Relaxed structures: P6/mmm NbAu2(11-20) on Fm-3m SrS(100)

5 cells of NbAu2(11-20) on 6 of SrS(100), with [1-10-1] along [011]; the film is strained by +0.4% and −1.4% in the plane and +0.5% along its normal. The learned potential PET-MAD placed the film on the substrate, for up to three pairs of terminations. DFT then relaxed up to 6 Å on each side of the interface, with the rest of the substrate held and the rest of the film rigid, and the same atoms of each slab alone.

The interface (50 Au, 25 Nb, 36 S and 36 Sr atoms), relaxed in r2SCAN+rVV10:
147
Lattice="-8.5205 0 0 -4.2603 -12.7808 0 0 0 40.96" pbc="T T F"
S -12.777 -12.777 6.733
S -8.517 -12.777 6.733
S -8.517 -8.517 6.733
S -4.257 -8.517 6.733
S -8.517 -4.257 6.733
S -4.257 -4.257 6.733
Sr -10.647 -10.648 6.779
Sr -6.387 -10.648 6.779
Sr -10.647 -6.388 6.779
Sr -6.387 -6.388 6.779
Sr -6.387 -2.128 6.779
Sr -2.126 -2.128 6.779
Sr -12.776 -12.777 9.72
Sr -8.516 -12.777 9.72
S -10.648 -10.646 9.736
S -6.387 -10.646 9.736
Sr -8.516 -8.517 9.72
Sr -4.255 -8.517 9.72
S -10.648 -6.386 9.736
S -6.387 -6.386 9.736
Sr -8.516 -4.256 9.72
Sr -4.255 -4.256 9.72
S -6.387 -2.126 9.736
S -2.127 -2.126 9.736
Sr -10.651 -10.651 12.742
Sr -6.39 -10.651 12.742
S -8.52 -8.521 12.742
S -4.26 -8.521 12.742
Sr -6.39 -6.39 12.742
Sr -2.13 -6.39 12.742
S -8.521 -4.26 12.742
S -4.26 -4.26 12.742
Sr -6.39 -2.13 12.742
Sr -2.13 -2.13 12.742
S -4.26 0 12.742
S 0 0 12.742
S -10.651 -10.651 15.755
S -6.39 -10.651 15.755
Sr -8.52 -8.521 15.755
Sr -4.26 -8.521 15.755
S -6.39 -6.39 15.755
S -2.13 -6.39 15.755
Sr -8.521 -4.26 15.755
Sr -4.26 -4.26 15.755
S -6.39 -2.13 15.755
S -2.13 -2.13 15.755
Sr -4.26 0 15.755
Sr 0 0 15.755
Sr -6.418 -10.654 18.741
Sr -10.652 -10.642 18.676
Sr -10.636 -6.387 18.741
Sr -6.399 -6.398 18.677
Sr -2.136 -2.131 18.705
S -12.744 -12.752 18.769
S -8.586 -12.761 18.791
S -8.526 -8.52 18.816
S -4.267 -8.521 18.78
S -8.466 -4.281 18.791
S -4.309 -4.289 18.77
Sr -6.397 -2.13 18.865
S -2.141 -2.133 21.515
S -6.466 -10.58 21.558
S -10.605 -6.463 21.557
Sr -4.279 -8.514 21.823
Sr -4.077 -4.205 21.833
Sr -0.212 -0.055 21.826
Sr -8.646 -4.236 21.916
Sr -4.153 -0.032 21.92
S -6.407 -2.125 21.955
Sr -8.533 -8.516 22.094
S -11.085 -10.801 22.916
S -6.023 -6.225 22.899
Nb -6.421 -2.121 24.547
Au -6.707 -9.325 24.718
Au -10.405 -7.692 24.711
Au -3.51 -2.59 24.705
Au -0.816 -1.644 24.698
Au -5.914 -11.899 24.756
Au -9.311 -10.211 24.796
Au -7.802 -6.805 24.796
Au -2.681 -5.119 24.761
Au -8.556 -4.189 24.904
Au -4.298 -0.045 24.904
Nb -11.463 -12.411 24.99
Nb -3.857 -9.753 25.002
Nb -4.736 -7.264 25
Nb -5.65 -4.61 24.988
Nb -7.686 -11.07 27.116
Nb -8.557 -8.51 27.084
Nb -9.43 -5.945 27.115
Au -4.7 -11.515 27.187
Au -10.651 -10.614 27.157
Au -5.575 -8.958 27.195
Au -3.015 -8.06 27.191
Au -6.465 -6.405 27.157
Au -3.896 -5.505 27.189
Au -7.237 -3.823 27.23
Nb -1.743 -3.391 27.155
Au -4.697 -2.934 27.153
Au -8.159 -1.306 27.152
Nb -2.591 -0.849 27.152
Au -5.618 -0.416 27.23
Au -8.558 -12.769 29.498
Nb -11.54 -12.343 29.498
Au -6.002 -11.917 29.498
Au -9.41 -10.213 29.498
Nb -3.871 -9.787 29.498
Au -6.854 -9.361 29.498
Au -10.262 -7.657 29.498
Nb -4.723 -7.231 29.498
Au -7.706 -6.805 29.498
Au -2.593 -5.101 29.498
Nb -5.575 -4.675 29.498
Au -8.558 -4.249 29.498
Au -3.445 -2.545 29.498
Nb -6.428 -2.119 29.498
Au -0.889 -1.693 29.498
Au -4.739 -11.501 31.803
Au -10.675 -10.636 31.801
Au -5.591 -8.945 31.803
Au -3.007 -8.08 31.801
Au -6.443 -6.388 31.803
Au -3.859 -5.524 31.801
Au -7.295 -3.832 31.803
Au -4.711 -2.967 31.801
Au -8.147 -1.276 31.803
Au -5.563 -0.411 31.801
Nb -7.707 -11.069 31.911
Nb -8.559 -8.513 31.911
Nb -9.411 -5.956 31.911
Nb -1.742 -3.4 31.911
Nb -2.594 -0.844 31.911
Nb -11.538 -12.346 33.958
Nb -3.869 -9.79 33.958
Nb -4.722 -7.234 33.958
Nb -5.574 -4.678 33.958
Nb -6.426 -2.122 33.958
Au -5.911 -11.89 34.282
Au -9.492 -10.239 34.273
Au -6.764 -9.333 34.282
Au -10.344 -7.683 34.273
Au -7.616 -6.777 34.282
Au -2.676 -5.126 34.273
Au -8.468 -4.221 34.282
Au -3.528 -2.57 34.273
Au -0.799 -1.665 34.282
Au -4.38 -0.014 34.273

The strained slab of P6/mmm NbAu2(11-20) alone (50 Au and 25 Nb atoms), relaxed in r2SCAN+rVV10:
75
Lattice="-8.5205 0 0 -4.2603 -12.7808 0 0 0 23.04" pbc="T T F"
Au -5.947 -11.88 6.751
Au -9.482 -10.239 6.757
Au -6.799 -9.323 6.751
Au -10.338 -7.684 6.754
Au -7.654 -6.768 6.755
Au -2.668 -5.127 6.754
Au -8.505 -4.211 6.752
Au -3.519 -2.571 6.756
Au -0.836 -1.655 6.753
Au -4.371 -0.015 6.755
Nb -11.55 -12.339 7.058
Nb -3.882 -9.783 7.058
Nb -4.734 -7.227 7.058
Nb -5.587 -4.67 7.059
Nb -6.438 -2.114 7.058
Nb -7.718 -11.061 9.108
Nb -8.57 -8.505 9.108
Nb -9.421 -5.949 9.107
Nb -1.753 -3.392 9.108
Nb -2.605 -0.837 9.108
Au -4.748 -11.507 9.211
Au -10.689 -10.616 9.213
Au -5.599 -8.951 9.211
Au -3.02 -8.059 9.212
Au -6.451 -6.394 9.212
Au -3.871 -5.503 9.212
Au -7.304 -3.838 9.211
Au -4.725 -2.947 9.213
Au -8.155 -1.282 9.212
Au -5.575 -0.391 9.212
Au -8.57 -12.764 11.522
Nb -11.552 -12.338 11.522
Au -6.014 -11.912 11.522
Au -9.422 -10.208 11.522
Nb -3.884 -9.782 11.522
Au -6.866 -9.356 11.522
Au -10.274 -7.652 11.522
Nb -4.736 -7.226 11.522
Au -7.718 -6.8 11.522
Au -2.606 -5.096 11.522
Nb -5.588 -4.67 11.522
Au -8.57 -4.244 11.522
Au -3.458 -2.539 11.522
Nb -6.44 -2.113 11.522
Au -0.902 -1.687 11.522
Au -4.752 -11.495 13.828
Au -10.688 -10.63 13.826
Au -5.604 -8.939 13.828
Au -3.019 -8.074 13.826
Au -6.456 -6.383 13.828
Au -3.871 -5.518 13.826
Au -7.308 -3.827 13.828
Au -4.723 -2.962 13.826
Au -8.16 -1.271 13.828
Au -5.575 -0.406 13.826
Nb -7.719 -11.063 13.936
Nb -8.571 -8.507 13.936
Nb -9.423 -5.951 13.936
Nb -1.755 -3.395 13.936
Nb -2.607 -0.839 13.936
Nb -11.55 -12.341 15.983
Nb -3.882 -9.785 15.983
Nb -4.734 -7.229 15.983
Nb -5.586 -4.673 15.983
Nb -6.438 -2.116 15.983
Au -5.924 -11.884 16.307
Au -9.504 -10.233 16.298
Au -6.776 -9.328 16.307
Au -10.356 -7.677 16.298
Au -7.628 -6.772 16.307
Au -2.688 -5.121 16.298
Au -8.48 -4.216 16.307
Au -3.54 -2.565 16.298
Au -0.812 -1.66 16.307
Au -4.392 -0.009 16.298
